Relaxed surfaces of Bi2Hf3Sc3Ru8 (Pm-3m)

Miller indices refer to the conventional cell with roughly a = 6.4 Å. A slab's termination, or an adsorbate's site, needn't be the most stable one. Unless it was free, the lattice is the bulk crystal's, which may come from another functional.

A (110) slab (4 Bi, 6 Hf, 16 Ru and 6 Sc atoms), relaxed in RPBE with the first 16 atoms held:
32
Lattice="6.5359 0 0 0 9.2432 0 0 0 21.9395" pbc="T T F"
Sc 0 2.248 6.212
Sc 0 6.995 6.212
Ru 1.771 0 6.383
Ru 4.765 0 6.383
Hf 3.268 2.339 6.351
Ru 1.547 4.622 6.373
Ru 4.989 4.622 6.373
Hf 3.268 6.904 6.351
Bi 0 0 8.568
Sc 3.268 0 8.568
Ru 1.639 2.318 8.568
Ru 4.897 2.318 8.568
Hf 0 4.622 8.568
Bi 3.268 4.622 8.568
Ru 1.639 6.925 8.568
Ru 4.897 6.925 8.568
Ru 1.642 0 10.886
Ru 4.893 0 10.886
Hf 3.268 2.272 10.921
Sc 0 2.358 10.893
Ru 1.64 4.622 10.879
Ru 4.896 4.622 10.879
Sc 0 6.885 10.893
Hf 3.268 6.971 10.921
Hf 0 0 13.045
Ru 1.62 2.275 13.021
Ru 4.916 2.275 13.021
Ru 1.62 6.968 13.021
Ru 4.916 6.968 13.021
Sc 3.268 4.622 13.161
Bi 0 4.622 13.425
Bi 3.268 0 13.541

A (110) slab (4 Bi, 6 Hf, 16 Ru and 6 Sc atoms), relaxed in RPBE with the first 16 atoms held:
32
Lattice="6.5359 0 0 0 9.2432 0 0 0 21.9395" pbc="T T F"
Bi 3.268 0 5.929
Bi 0 4.622 6.037
Sc 3.268 4.622 6.285
Hf 0 0 6.385
Ru 1.625 2.278 6.439
Ru 4.911 2.278 6.439
Ru 1.625 6.965 6.439
Ru 4.911 6.965 6.439
Ru 1.639 0 8.554
Ru 4.897 0 8.554
Sc 0 2.311 8.561
Hf 3.268 2.311 8.561
Ru 1.639 4.622 8.568
Ru 4.897 4.622 8.568
Sc 0 6.932 8.561
Hf 3.268 6.932 8.561
Bi 3.268 4.622 10.842
Bi 0 0 10.873
Sc 3.268 0 10.877
Ru 1.634 2.312 10.907
Ru 4.902 2.312 10.907
Hf 0 4.622 10.916
Ru 1.634 6.931 10.907
Ru 4.902 6.931 10.907
Ru 1.77 0 13.074
Ru 4.766 0 13.074
Hf 3.268 2.342 13.099
Ru 1.563 4.622 13.078
Ru 4.973 4.622 13.078
Hf 3.268 6.901 13.099
Sc 0 2.241 13.254
Sc 0 7.002 13.254

A (110) slab with N added as an adsorbate (4 Bi, 6 Hf, 1 N, 16 Ru and 6 Sc atoms), relaxed in RPBE with the first 16 atoms held:
33
Lattice="6.5359 0 0 0 9.2432 0 0 0 21.9395" pbc="T T F"
Bi 3.268 0 5.929
Bi 0 4.622 6.037
Sc 3.268 4.622 6.285
Hf 0 0 6.385
Ru 1.625 2.278 6.439
Ru 4.911 2.278 6.439
Ru 1.625 6.965 6.439
Ru 4.911 6.965 6.439
Ru 1.639 0 8.554
Ru 4.897 0 8.554
Sc 0 2.311 8.561
Hf 3.268 2.311 8.561
Ru 1.639 4.622 8.568
Ru 4.897 4.622 8.568
Sc 0 6.932 8.561
Hf 3.268 6.932 8.561
Hf 0 4.622 10.849
Bi 3.268 4.622 10.831
Bi 0 0.001 10.879
Sc 3.268 0 10.87
Ru 1.632 2.325 10.941
Ru 4.904 2.325 10.941
Ru 1.632 6.92 10.94
Ru 4.904 6.92 10.94
Ru 1.787 0 13.079
Ru 4.749 0 13.079
Hf 3.268 2.322 13.12
Ru 1.517 4.622 13.141
Ru 5.02 4.622 13.142
Hf 3.268 6.921 13.12
Sc 0 2.166 13.339
Sc 0 7.078 13.34
N 0 4.625 14.242

A (110) slab with N added as an adsorbate (4 Bi, 6 Hf, 1 N, 16 Ru and 6 Sc atoms), relaxed in RPBE with the first 16 atoms held:
33
Lattice="6.5359 0 0 0 9.2432 0 0 0 21.9395" pbc="T T F"
Bi 3.268 0 5.929
Bi 0 4.622 6.037
Sc 3.268 4.622 6.285
Hf 0 0 6.385
Ru 1.625 2.278 6.439
Ru 4.911 2.278 6.439
Ru 1.625 6.965 6.439
Ru 4.911 6.965 6.439
Ru 1.639 0 8.554
Ru 4.897 0 8.554
Sc 0 2.311 8.561
Hf 3.268 2.311 8.561
Ru 1.639 4.622 8.568
Ru 4.897 4.622 8.568
Sc 0 6.932 8.561
Hf 3.268 6.932 8.561
Bi 3.268 4.615 10.842
Bi 0 9.24 10.84
Sc 3.268 9.242 10.842
Ru 1.636 2.304 10.94
Ru 4.9 2.304 10.94
Hf 0 4.619 10.903
Ru 1.634 6.933 10.95
Ru 4.902 6.932 10.95
Ru 1.556 4.607 13.09
Ru 4.98 4.607 13.09
Ru 1.752 9.233 13.124
Ru 4.784 9.233 13.124
Hf 3.268 2.403 13.171
Hf 3.268 6.825 13.155
Sc 0 2.265 13.257
Sc 0 6.958 13.277
N 3.268 0.067 14.228
